Relaxed structures from a DFT study of SiFCH3 adsorbed on Si-terminated NiSi2(111)

They can include metastable forms and reference structures, such as a clean host or a free molecule. Learned potentials proposed many of the starting structures, and made any amorphous part.

A slab (CFH3Ni36Si73), relaxed in rev-vdW-DF2 with the first 54 atoms held:
114
Lattice="11.5344 0 0 -5.7672 9.9891 0 0 0 27.5" pbc="T T F"
Si 0 2.22 6
Si 3.845 2.22 6
Si 7.69 2.22 6
Si -1.922 5.55 6
Si 1.922 5.55 6
Si 5.767 5.55 6
Si -3.845 8.879 6
Si 0 8.879 6
Si 3.845 8.879 6
Ni 1.922 1.11 6.785
Ni 5.767 1.11 6.785
Ni 9.612 1.11 6.785
Ni 0 4.44 6.785
Ni 3.845 4.44 6.785
Ni 7.69 4.44 6.785
Ni -1.922 7.769 6.785
Ni 1.922 7.769 6.785
Ni 5.767 7.769 6.785
Si 0 0 7.57
Si 3.845 0 7.57
Si 7.69 0 7.57
Si -1.922 3.33 7.57
Si 1.922 3.33 7.57
Si 5.767 3.33 7.57
Si -3.845 6.659 7.57
Si 0 6.659 7.57
Si 3.845 6.659 7.57
Si 1.922 1.11 9.139
Si 5.767 1.11 9.139
Si 9.612 1.11 9.139
Si 0 4.44 9.139
Si 3.845 4.44 9.139
Si 7.69 4.44 9.139
Si -1.922 7.769 9.139
Si 1.922 7.769 9.139
Si 5.767 7.769 9.139
Ni 0 0 9.924
Ni 3.845 0 9.924
Ni 7.69 0 9.924
Ni -1.922 3.33 9.924
Ni 1.922 3.33 9.924
Ni 5.767 3.33 9.924
Ni -3.845 6.659 9.924
Ni 0 6.659 9.924
Ni 3.845 6.659 9.924
Si 0 2.22 10.709
Si 3.845 2.22 10.709
Si 7.69 2.22 10.709
Si -1.922 5.55 10.709
Si 1.922 5.55 10.709
Si 5.767 5.55 10.709
Si -3.845 8.879 10.709
Si 0 8.879 10.709
Si 3.845 8.879 10.709
Si -1.889 3.308 12.273
Si 1.951 3.313 12.278
Si 5.802 3.311 12.272
Si -3.809 6.639 12.272
Si 0.036 6.641 12.273
Si 3.874 6.646 12.276
Si -5.741 9.971 12.276
Si -1.889 9.969 12.272
Si 1.955 9.97 12.268
Ni 0.029 2.197 13.077
Ni 3.879 2.2 13.052
Ni 7.726 2.195 13.056
Ni -1.883 5.527 13.065
Ni 1.957 5.537 13.077
Ni 5.804 5.534 13.055
Ni -3.813 8.855 13.056
Ni 0.04 8.86 13.056
Ni 3.873 8.863 13.075
Si 1.964 1.082 13.844
Si 0.042 4.415 13.84
Si 3.89 4.418 13.844
Si 7.727 4.415 13.84
Si -1.882 7.75 13.84
Si 5.805 1.088 13.852
Si 9.644 1.088 13.871
Si 5.801 7.75 13.852
Si 1.958 7.752 13.871
Si 3.902 2.187 15.423
Si 7.721 2.17 15.435
Si -1.854 5.51 15.438
Si 5.838 5.517 15.432
Si -3.78 8.835 15.432
Si 0.059 8.878 15.435
Si 0.032 2.18 15.465
Si 1.973 5.542 15.465
Si 3.89 8.854 15.459
Ni 1.975 1.062 16.146
Ni 3.913 4.419 16.146
Ni 7.762 4.392 16.134
Ni -1.845 7.731 16.135
Ni 5.799 1.092 16.166
Ni 9.651 1.079 16.188
Ni 0.079 4.394 16.151
Ni 5.822 7.738 16.154
Ni 1.969 7.752 16.187
Si 2.034 3.266 16.852
Si 5.84 3.313 16.883
Si -3.79 6.628 16.878
Si 3.901 6.633 16.894
Si -1.871 9.935 16.883
Si -5.715 9.954 16.894
Si 1.957 9.97 16.918
Si -1.871 3.279 16.982
Si 0.07 6.641 16.982
Si -0.536 4.75 18.451
H -2.596 5.957 19.225
F 0.62 4.083 19.383
C -1.747 5.452 19.705
H -2.128 4.629 20.328
H -1.214 6.176 20.339

A slab (CFH3Ni36Si73), relaxed in rev-vdW-DF2 with the first 54 atoms held:
114
Lattice="11.5344 0 0 -5.7672 9.9891 0 0 0 27.5" pbc="T T F"
Si 0 2.22 6
Si 3.845 2.22 6
Si 7.69 2.22 6
Si -1.922 5.55 6
Si 1.922 5.55 6
Si 5.767 5.55 6
Si -3.845 8.879 6
Si 0 8.879 6
Si 3.845 8.879 6
Ni 1.922 1.11 6.785
Ni 5.767 1.11 6.785
Ni 9.612 1.11 6.785
Ni 0 4.44 6.785
Ni 3.845 4.44 6.785
Ni 7.69 4.44 6.785
Ni -1.922 7.769 6.785
Ni 1.922 7.769 6.785
Ni 5.767 7.769 6.785
Si 0 0 7.57
Si 3.845 0 7.57
Si 7.69 0 7.57
Si -1.922 3.33 7.57
Si 1.922 3.33 7.57
Si 5.767 3.33 7.57
Si -3.845 6.659 7.57
Si 0 6.659 7.57
Si 3.845 6.659 7.57
Si 1.922 1.11 9.139
Si 5.767 1.11 9.139
Si 9.612 1.11 9.139
Si 0 4.44 9.139
Si 3.845 4.44 9.139
Si 7.69 4.44 9.139
Si -1.922 7.769 9.139
Si 1.922 7.769 9.139
Si 5.767 7.769 9.139
Ni 0 0 9.924
Ni 3.845 0 9.924
Ni 7.69 0 9.924
Ni -1.922 3.33 9.924
Ni 1.922 3.33 9.924
Ni 5.767 3.33 9.924
Ni -3.845 6.659 9.924
Ni 0 6.659 9.924
Ni 3.845 6.659 9.924
Si 0 2.22 10.709
Si 3.845 2.22 10.709
Si 7.69 2.22 10.709
Si -1.922 5.55 10.709
Si 1.922 5.55 10.709
Si 5.767 5.55 10.709
Si -3.845 8.879 10.709
Si 0 8.879 10.709
Si 3.845 8.879 10.709
Si -1.889 3.31 12.268
Si 1.962 3.318 12.273
Si 5.801 3.329 12.273
Si -3.827 6.63 12.273
Si 0.029 6.642 12.279
Si 3.869 6.645 12.277
Si -5.738 9.96 12.273
Si -1.89 9.97 12.28
Si 1.952 9.973 12.279
Ni 0.038 2.198 13.053
Ni 3.897 2.219 13.051
Ni 7.727 2.213 13.052
Ni -1.898 5.52 13.052
Ni 1.954 5.528 13.062
Ni 5.782 5.541 13.099
Ni -3.818 8.835 13.051
Ni 0.03 8.862 13.06
Ni 3.879 8.863 13.062
Si 1.975 1.079 13.752
Si 9.645 1.094 13.841
Si 0.03 4.418 13.841
Si 5.815 1.096 13.85
Si 3.865 4.421 13.901
Si 7.713 4.426 13.865
Si -1.887 7.735 13.85
Si 1.958 7.749 13.863
Si 5.793 7.76 13.901
Si 0.09 2.168 15.423
Si 3.922 2.211 15.45
Si 7.754 2.204 15.433
Si -1.876 5.501 15.432
Si -3.799 8.816 15.449
Si 0.046 8.853 15.444
Si 1.961 5.535 15.462
Si 5.779 5.543 15.49
Si 3.876 8.852 15.462
Ni 2.063 1.029 15.981
Ni 9.677 1.093 16.134
Ni 0.047 4.392 16.133
Ni 5.854 1.094 16.154
Ni 3.853 4.411 16.229
Ni 7.714 4.425 16.171
Ni -1.866 7.702 16.154
Ni 1.955 7.75 16.17
Ni 5.796 7.776 16.229
Si -1.883 3.306 16.884
Si 5.797 3.3 16.901
Si -3.804 6.648 16.9
Si 0.046 6.601 16.892
Si 3.871 6.644 16.939
Si -1.848 9.945 16.859
Si 1.996 9.979 16.892
Si 0.104 0.071 16.986
Si 1.912 3.206 16.986
Si 1.115 1.578 18.602
F -0.072 2.258 19.498
H 3.343 1.306 19.724
H -3.353 9.776 19.787
C 2.338 0.881 19.852
H 1.967 1.149 20.853

A slab (CFH3Ni36Si73), relaxed in rev-vdW-DF2 with the first 54 atoms held:
114
Lattice="11.5344 0 0 -5.7672 9.9891 0 0 0 27.5" pbc="T T F"
Si 0 2.22 6
Si 3.845 2.22 6
Si 7.69 2.22 6
Si -1.922 5.55 6
Si 1.922 5.55 6
Si 5.767 5.55 6
Si -3.845 8.879 6
Si 0 8.879 6
Si 3.845 8.879 6
Ni 1.922 1.11 6.785
Ni 5.767 1.11 6.785
Ni 9.612 1.11 6.785
Ni 0 4.44 6.785
Ni 3.845 4.44 6.785
Ni 7.69 4.44 6.785
Ni -1.922 7.769 6.785
Ni 1.922 7.769 6.785
Ni 5.767 7.769 6.785
Si 0 0 7.57
Si 3.845 0 7.57
Si 7.69 0 7.57
Si -1.922 3.33 7.57
Si 1.922 3.33 7.57
Si 5.767 3.33 7.57
Si -3.845 6.659 7.57
Si 0 6.659 7.57
Si 3.845 6.659 7.57
Si 1.922 1.11 9.139
Si 5.767 1.11 9.139
Si 9.612 1.11 9.139
Si 0 4.44 9.139
Si 3.845 4.44 9.139
Si 7.69 4.44 9.139
Si -1.922 7.769 9.139
Si 1.922 7.769 9.139
Si 5.767 7.769 9.139
Ni 0 0 9.924
Ni 3.845 0 9.924
Ni 7.69 0 9.924
Ni -1.922 3.33 9.924
Ni 1.922 3.33 9.924
Ni 5.767 3.33 9.924
Ni -3.845 6.659 9.924
Ni 0 6.659 9.924
Ni 3.845 6.659 9.924
Si 0 2.22 10.709
Si 3.845 2.22 10.709
Si 7.69 2.22 10.709
Si -1.922 5.55 10.709
Si 1.922 5.55 10.709
Si 5.767 5.55 10.709
Si -3.845 8.879 10.709
Si 0 8.879 10.709
Si 3.845 8.879 10.709
Si -1.888 3.305 12.274
Si 1.947 3.308 12.28
Si 5.803 3.31 12.27
Si -3.814 6.639 12.266
Si 0.035 6.638 12.269
Si 3.876 6.649 12.28
Si -5.737 9.971 12.274
Si -1.891 9.972 12.268
Si 1.96 9.972 12.274
Ni -1.892 5.53 13.049
Ni 0.032 8.86 13.048
Ni 0.025 2.19 13.089
Ni 3.883 2.204 13.056
Ni 7.728 2.199 13.072
Ni 1.958 5.529 13.061
Ni 5.801 5.526 13.056
Ni -3.807 8.855 13.052
Ni 3.883 8.873 13.091
Si 1.965 1.086 13.835
Si 5.801 1.086 13.845
Si 0.034 4.418 13.849
Si 7.725 4.421 13.848
Si -1.877 7.741 13.841
Si 1.958 7.75 13.849
Si 5.807 7.743 13.841
Si 9.642 1.093 13.912
Si 3.881 4.419 13.853
Si 3.887 2.19 15.437
Si 7.739 2.197 15.447
Si -1.87 5.522 15.417
Si 1.978 5.513 15.445
Si 5.815 5.525 15.437
Si -3.74 8.816 15.416
Si 0.052 8.846 15.415
Si 0.047 2.166 15.478
Si 3.92 8.867 15.482
Ni 1.985 1.057 16.126
Ni 5.812 1.081 16.149
Ni 0.046 4.399 16.147
Ni 1.983 7.743 16.149
Ni 5.843 7.733 16.136
Ni 3.898 4.41 16.157
Ni 7.737 4.418 16.154
Ni -1.836 7.723 16.157
Ni 9.626 1.106 16.292
Si -1.893 3.35 16.919
Si 1.981 3.284 16.915
Si 5.811 3.303 16.877
Si -3.783 6.636 16.894
Si 0.069 6.616 16.868
Si 3.912 6.633 16.912
Si 1.914 9.94 16.89
Si -1.875 9.952 16.889
Si -5.609 9.887 16.959
Si 10.27 0.857 18.507
H 0.121 2.783 19.266
F 3.637 9.799 19.404
C -0.58 2.083 19.743
H -1.389 2.66 20.214
H -0.045 1.52 20.524
